Relaxed structures: Fm-3m ScAs(100) on Pnma Sb2Se3(100)

3 cells of ScAs(100) on 1 of Sb2Se3(100), with [011] along [010]; the film is strained by +3.2% and +0.3% in the plane and −0.5% along its normal. The learned potential PET-MAD placed the film on the substrate, for up to three pairs of terminations. DFT then relaxed up to 6 Å on each side of the interface, with the rest of the substrate held and the rest of the film rigid, and the same atoms of each slab alone.

The interface (15 As, 16 Sb, 15 Sc and 24 Se atoms), relaxed in r2SCAN+rVV10:
70
Lattice="3.9915 0 0 0 11.6356 0 0 0 50.4" pbc="T T F"
Se 0.994 2.22 6.896
Se 2.988 5.281 7.714
Sb 2.986 0.526 7.769
Se 0.998 10.084 8.892
Sb 0.992 4.043 8.958
Sb 2.988 7.879 9.875
Se 2.992 1.492 10.147
Se 0.994 6.416 10.978
Sb 0.993 11.212 11.221
Se 2.994 9.385 12.046
Se 0.998 3.567 13.001
Sb 2.994 5.378 13.78
Se 2.994 0.633 13.992
Se 0.998 7.304 14.881
Sb 0.998 1.996 15.162
Sb 2.994 9.64 15.881
Se 2.994 4.331 16.162
Se 0.998 11.002 17.051
Sb 0.998 6.258 17.263
Se 2.994 8.068 18.043
Se 0.998 2.251 18.997
Sb 2.994 0.44 19.776
Se 2.994 5.184 19.988
Se 0.998 10.149 20.878
Sb 0.998 3.822 21.158
Sb 2.994 7.814 21.878
Se 2.994 1.487 22.158
Se 0.998 6.451 23.048
Sb 0.998 11.196 23.26
Se 2.994 9.385 24.039
Se 0.983 3.63 24.956
Sb 2.976 5.553 25.813
Se 2.979 0.729 25.956
Se 0.983 7.287 26.871
Sb 0.983 2.286 27.161
Sb 2.98 10.218 27.601
Se 2.977 4.243 28.118
Se 0.984 11.127 29.106
Sb 0.981 6.351 29.384
Se 2.978 8.073 29.953
As 0.973 1.954 32.512
As 0.974 5.803 32.503
As 0.974 9.755 32.61
Sc 2.969 0.022 32.724
Sc 2.969 3.856 32.709
Sc 2.97 7.817 32.653
Sc 0.973 1.957 35.312
As 2.969 3.906 35.335
Sc 0.973 5.856 35.31
As 2.969 7.768 35.349
Sc 0.973 9.706 35.321
As 2.968 0.031 35.355
Sc 2.968 0.024 38.049
As 0.973 1.963 38.049
Sc 2.968 3.902 38.049
As 0.973 5.842 38.049
Sc 2.968 7.781 38.049
As 0.973 9.72 38.049
As 2.967 0.025 40.749
As 2.967 3.904 40.749
As 2.967 7.782 40.749
Sc 0.974 1.966 40.773
Sc 0.974 5.845 40.773
Sc 0.974 9.723 40.773
Sc 2.967 0.029 43.371
Sc 2.967 3.908 43.371
Sc 2.967 7.786 43.371
As 0.975 1.965 43.546
As 0.975 5.843 43.546
As 0.975 9.722 43.546

The strained slab of Fm-3m ScAs(100) alone (15 As and 15 Sc atoms), relaxed in r2SCAN+rVV10:
30
Lattice="3.9915 0 0 0 11.6356 0 0 0 24" pbc="T T F"
As 0.972 1.952 6.502
As 0.973 5.832 6.503
As 0.971 9.71 6.503
Sc 2.962 0.018 6.679
Sc 2.964 3.897 6.678
Sc 2.966 7.776 6.678
As 2.965 0.014 9.301
Sc 0.97 1.954 9.273
As 2.965 3.893 9.301
Sc 0.971 5.833 9.273
As 2.966 7.771 9.301
Sc 0.969 9.711 9.272
Sc 2.966 0.012 12.001
As 0.97 1.951 12.001
Sc 2.966 3.891 12.001
As 0.97 5.83 12.001
Sc 2.966 7.769 12.001
As 0.97 9.708 12.001
As 2.965 0.013 14.7
Sc 0.972 1.954 14.725
As 2.965 3.892 14.7
Sc 0.972 5.833 14.725
As 2.965 7.77 14.7
Sc 0.972 9.712 14.725
Sc 2.964 0.018 17.323
Sc 2.964 3.896 17.323
Sc 2.964 7.775 17.323
As 0.973 1.953 17.498
As 0.973 5.832 17.498
As 0.973 9.71 17.498
